Relaxed crystal structures

Co5GeB2 (I4/mcm), relaxed in r2SCAN:
{"group": "I4/mcm", "cell": {"a": 5.546, "c": 10.02}, "sites": [["Co", "4c", 0, 0, 0], ["Co", "16l", 0.1646, 0.6646, 0.1313], ["Ge", "4a", 0, 0, 0.25], ["B", "8h", 0.3749, 0.8749, 0]]}

Re5GeB2 (I4/mcm), relaxed in r2SCAN:
{"group": "I4/mcm", "cell": {"a": 6.21, "c": 10.256}, "sites": [["Re", "4c", 0, 0, 0], ["Re", "16l", 0.1451, 0.6451, 0.1361], ["Ge", "4a", 0, 0, 0.25], ["B", "8h", 0.3539, 0.8539, 0]]}

W5GeB2 (I4/mcm), relaxed in r2SCAN:
{"group": "I4/mcm", "cell": {"a": 6.116, "c": 11.03}, "sites": [["W", "4c", 0, 0, 0], ["W", "16l", 0.1565, 0.6565, 0.1381], ["Ge", "4a", 0, 0, 0.25], ["B", "8h", 0.3677, 0.8677, 0]]}

Ni5GeB2 (I4/mcm), relaxed in r2SCAN:
{"group": "I4/mcm", "cell": {"a": 5.512, "c": 10.226}, "sites": [["Ni", "4c", 0, 0, 0], ["Ni", "16l", 0.1707, 0.6707, 0.1316], ["Ge", "4a", 0, 0, 0.25], ["B", "8h", 0.3778, 0.8778, 0]]}

Co5Ge2Sb (I4/mcm), relaxed in r2SCAN:
{"group": "I4/mcm", "cell": {"a": 6.2, "c": 10.808}, "sites": [["Co", "4c", 0, 0, 0], ["Co", "16l", 0.1415, 0.6415, 0.1559], ["Sb", "4a", 0, 0, 0.25], ["Ge", "8h", 0.351, 0.851, 0]]}

WCo4GeB2 (I4/mcm), relaxed in r2SCAN:
{"group": "I4/mcm", "cell": {"a": 5.814, "c": 10.326}, "sites": [["W", "4c", 0, 0, 0], ["Co", "16l", 0.175, 0.675, 0.124], ["Ge", "4a", 0, 0, 0.25], ["B", "8h", 0.3875, 0.8875, 0]]}

CrCo4GeB2 (I4/mcm), relaxed in r2SCAN:
{"group": "I4/mcm", "cell": {"a": 5.599, "c": 10.178}, "sites": [["Cr", "4c", 0, 0, 0], ["Co", "16l", 0.1668, 0.6668, 0.1304], ["Ge", "4a", 0, 0, 0.25], ["B", "8h", 0.3807, 0.8807, 0]]}

Co4BeGeB2 (I4/mcm), relaxed in r2SCAN:
{"group": "I4/mcm", "cell": {"a": 5.394, "c": 10.2}, "sites": [["Be", "4c", 0, 0, 0], ["Co", "16l", 0.1821, 0.6821, 0.1242], ["Ge", "4a", 0, 0, 0.25], ["B", "8h", 0.3836, 0.8836, 0]]}

Fe4BeGeB2 (I4/mcm), relaxed in r2SCAN:
{"group": "I4/mcm", "cell": {"a": 5.472, "c": 10.25}, "sites": [["Be", "4c", 0, 0, 0], ["Fe", "16l", 0.1698, 0.6698, 0.1306], ["Ge", "4a", 0, 0, 0.25], ["B", "8h", 0.3792, 0.8792, 0]]}

Mn5GeB2 (I4/mcm), relaxed in revTPSS:
{"group": "I4/mcm", "cell": {"a": 5.582, "c": 10.359}, "sites": [["Mn", "4c", 0, 0, 0], ["Mn", "16l", 0.1677, 0.6677, 0.1329], ["Ge", "4a", 0, 0, 0.25], ["B", "8h", 0.3793, 0.8793, 0]]}

Mn4CoGeB2 (I4/mcm), relaxed in revTPSS:
{"group": "I4/mcm", "cell": {"a": 5.568, "c": 10.523}, "sites": [["Co", "4c", 0, 0, 0], ["Mn", "16l", 0.1682, 0.6682, 0.1345], ["Ge", "4a", 0, 0, 0.25], ["B", "8h", 0.3803, 0.8803, 0]]}

Fe4GeSiB2 (I4/mcm), relaxed in r2SCAN:
{"group": "I4/mcm", "cell": {"a": 5.451, "c": 10.843}, "sites": [["Si", "4c", 0, 0, 0], ["Fe", "16l", 0.1782, 0.6782, 0.1239], ["Ge", "4a", 0, 0, 0.25], ["B", "8h", 0.3859, 0.8859, 0]]}

Mn4FeGeB2 (I4/mcm), relaxed in r2SCAN:
{"group": "I4/mcm", "cell": {"a": 5.629, "c": 10.781}, "sites": [["Fe", "4c", 0, 0, 0], ["Mn", "16l", 0.1717, 0.6717, 0.1312], ["Ge", "4a", 0, 0, 0.25], ["B", "8h", 0.3819, 0.8819, 0]]}
